Relaxed structures: P63/mmc Tb(0001) on Pm-3m RbCaF3(100)

5 cells of Tb(0001) on 3 of RbCaF3(100), with [1-100] along [011]; the film is strained by +3.6% and −0.4% in the plane and −1.1% along its normal. The learned potential PET-MAD placed the film on the substrate, for up to three pairs of terminations. DFT then relaxed up to 6 Å on each side of the interface, with the rest of the substrate held and the rest of the film rigid, and the same atoms of each slab alone.

The interface (Ca15F45Rb15Tb25), relaxed in r2SCAN+rVV10:
100
Lattice="4.4376 4.4376 0 -8.8753 4.4376 0 0 0 48" pbc="T T F"
F -2.221 2.223 6.982
F 2.217 2.223 6.982
F -2.22 6.66 6.982
Rb -4.439 4.436 7.201
Rb -0.002 4.436 7.201
Rb 4.436 4.436 7.201
Ca -2.224 2.217 9.184
F -0.004 2.214 9.217
Ca 2.214 2.217 9.184
F -6.662 4.437 9.221
F -2.224 4.437 9.221
F 2.213 4.437 9.221
F -4.442 6.652 9.217
Ca -2.224 6.655 9.184
F -0.004 6.652 9.217
F -2.218 2.222 11.416
F 2.219 2.222 11.416
Rb -4.444 4.434 11.448
Rb -0.006 4.434 11.448
Rb 4.432 4.434 11.448
F -2.218 6.659 11.416
F -4.438 2.219 13.632
Ca -2.219 2.219 13.632
F 0 2.219 13.632
Ca 2.219 2.219 13.632
F -6.657 4.438 13.632
F -2.219 4.438 13.632
F 2.219 4.438 13.632
F -4.438 6.656 13.632
Ca -2.219 6.657 13.632
Rb 0 0 15.851
F -2.219 2.219 15.851
F 2.219 2.219 15.851
Rb -4.438 4.438 15.851
Rb 0 4.438 15.851
F -2.219 6.657 15.851
F -4.438 2.219 18.07
Ca -2.219 2.219 18.07
F 0 2.219 18.07
Ca 2.219 2.219 18.07
F -6.657 4.438 18.07
F -2.219 4.438 18.07
F 2.219 4.438 18.07
F -4.438 6.656 18.07
Ca -2.219 6.657 18.07
Rb 0 0 20.289
F -2.219 2.219 20.289
F 2.219 2.219 20.289
Rb -4.438 4.438 20.289
Rb 0 4.438 20.289
F -2.219 6.657 20.289
F -4.438 2.219 22.508
Ca -2.219 2.219 22.508
F 0 2.219 22.508
Ca 2.219 2.219 22.508
F -6.657 4.438 22.508
F -2.219 4.438 22.508
F 2.219 4.438 22.508
F -4.438 6.656 22.508
Ca -2.219 6.657 22.508
Rb 0.018 0.047 24.613
Rb -0.022 4.419 24.557
Rb -4.391 4.458 24.611
F -1.95 2.488 24.713
F -6.627 6.307 24.747
F -2.571 6.688 24.747
F 2.197 4.409 26.113
F -0.032 6.64 26.111
Ca -2.357 2.086 26.892
Ca 2.258 2.344 26.917
Ca -2.095 6.701 26.918
F 0.041 2.086 27.311
F -2.356 4.484 27.308
F -6.155 4.474 27.404
F -4.407 7.164 27.405
Tb 0.149 2.163 29.689
Tb -5.741 4.099 29.725
Tb -2.275 4.591 29.689
Tb -4.782 7.579 29.719
Tb 1.15 5.59 30.246
Tb -6.498 5.985 32.503
Tb -2.894 6.825 32.501
Tb -1.126 0.581 32.696
Tb -3.87 3.324 32.691
Tb -0.362 4.088 32.68
Tb 0.333 2.109 35.403
Tb -5.88 3.884 35.403
Tb -2.329 4.771 35.403
Tb 1.221 5.659 35.403
Tb -4.992 7.434 35.403
Tb -1.176 0.594 38.233
Tb -3.839 3.257 38.233
Tb -0.289 4.144 38.233
Tb -6.502 5.919 38.233
Tb -2.951 6.807 38.233
Tb 0.338 2.1 40.936
Tb -5.875 3.875 40.936
Tb -2.325 4.763 40.936
Tb 1.225 5.65 40.936
Tb -4.987 7.425 40.936

The strained slab of P63/mmc Tb(0001) alone (Tb25), relaxed in r2SCAN+rVV10:
25
Lattice="4.4376 4.4376 0 -8.8753 4.4376 0 0 0 25.6" pbc="T T F"
Tb 0.355 2.143 7.264
Tb -5.857 3.921 7.265
Tb -2.308 4.805 7.264
Tb 1.241 5.692 7.266
Tb -4.967 7.469 7.265
Tb -1.158 0.638 9.975
Tb -3.821 3.301 9.975
Tb -0.27 4.188 9.972
Tb -6.484 5.963 9.975
Tb -2.933 6.849 9.975
Tb 0.352 2.153 12.803
Tb -5.861 3.928 12.803
Tb -2.311 4.815 12.803
Tb 1.24 5.703 12.803
Tb -4.973 7.478 12.803
Tb -1.157 0.638 15.633
Tb -3.82 3.301 15.633
Tb -0.27 4.188 15.633
Tb -6.483 5.963 15.633
Tb -2.933 6.851 15.633
Tb 0.357 2.144 18.336
Tb -5.856 3.919 18.336
Tb -2.306 4.806 18.336
Tb 1.244 5.694 18.336
Tb -4.969 7.469 18.336

The interface (Ca15F45Rb15Tb25), relaxed in r2SCAN+rVV10:
100
Lattice="4.4376 4.4376 0 -8.8753 4.4376 0 0 0 48" pbc="T T F"
Ca -2.222 2.218 7.094
F -0.003 2.216 7.089
Ca 2.216 2.218 7.094
F -6.664 4.437 7.084
F -2.227 4.437 7.084
F 2.211 4.437 7.084
F -4.441 6.654 7.089
Ca -2.222 6.655 7.094
F -0.003 6.654 7.089
Rb -4.441 4.438 9.231
Rb -0.003 4.438 9.231
Rb 4.434 4.438 9.231
F -2.218 2.219 9.252
F -6.655 6.656 9.252
F -2.218 6.656 9.252
F -4.438 2.219 11.474
Ca -2.219 2.219 11.474
F 0 2.219 11.474
Ca 2.219 2.219 11.474
F -6.657 4.438 11.474
F -2.219 4.438 11.474
F 2.219 4.438 11.474
F -4.438 6.656 11.474
Ca -2.219 6.657 11.474
Rb 0 0 13.693
F -2.219 2.219 13.693
F 2.219 2.219 13.693
Rb -4.438 4.438 13.693
Rb 0 4.438 13.693
F -2.219 6.657 13.693
F -4.438 2.219 15.912
Ca -2.219 2.219 15.912
F 0 2.219 15.912
Ca 2.219 2.219 15.912
F -6.657 4.438 15.912
F -2.219 4.438 15.912
F 2.219 4.438 15.912
F -4.438 6.656 15.912
Ca -2.219 6.657 15.912
Rb 0 0 18.131
F -2.219 2.219 18.131
F 2.219 2.219 18.131
Rb -4.438 4.438 18.131
Rb 0 4.438 18.131
F -2.219 6.657 18.131
F -4.438 2.219 20.35
Ca -2.219 2.219 20.35
F 0 2.219 20.35
Ca 2.219 2.219 20.35
F -6.657 4.438 20.35
F -2.219 4.438 20.35
F 2.219 4.438 20.35
F -4.438 6.656 20.35
Ca -2.219 6.657 20.35
Rb 0.004 0.005 22.506
Rb -4.436 4.441 22.518
Rb 0.002 4.442 22.519
F 2.222 2.222 22.554
F -2.27 2.277 22.584
F -2.163 6.609 22.585
F 0.011 2.237 24.632
F 2.224 4.443 24.627
F -6.642 4.452 24.632
F -4.436 6.665 24.629
Ca -2.211 2.219 24.816
Ca 2.229 2.232 24.767
F -2.227 4.444 24.845
Ca -2.223 6.669 24.817
F 0.002 6.65 24.844
Rb 0.026 0.034 26.511
Rb 0.03 4.393 26.676
Rb -4.482 4.472 26.676
F -1.879 1.9 27.053
F 2.257 2.263 27.064
F -2.543 7.014 27.053
Tb -1.785 1.668 29.354
Tb 2.348 2.355 29.413
Tb -2.778 7.109 29.353
Tb -4.151 4.021 30.309
Tb -0.423 4.732 30.309
Tb 0.649 0.676 32.117
Tb -4.722 6.093 32.648
Tb -2.068 3.206 32.688
Tb 1.621 4.177 32.661
Tb -1.259 6.83 32.683
Tb -1.412 1.274 35.353
Tb 2.138 2.161 35.353
Tb -4.075 3.936 35.353
Tb -0.525 4.824 35.353
Tb -3.187 7.487 35.353
Tb 0.628 0.647 38.183
Tb -2.034 3.309 38.183
Tb 1.516 4.197 38.183
Tb -4.697 5.972 38.183
Tb -1.147 6.859 38.183
Tb -1.408 1.265 40.886
Tb 2.142 2.152 40.886
Tb -4.07 3.927 40.886
Tb -0.52 4.815 40.886
Tb -3.183 7.478 40.886
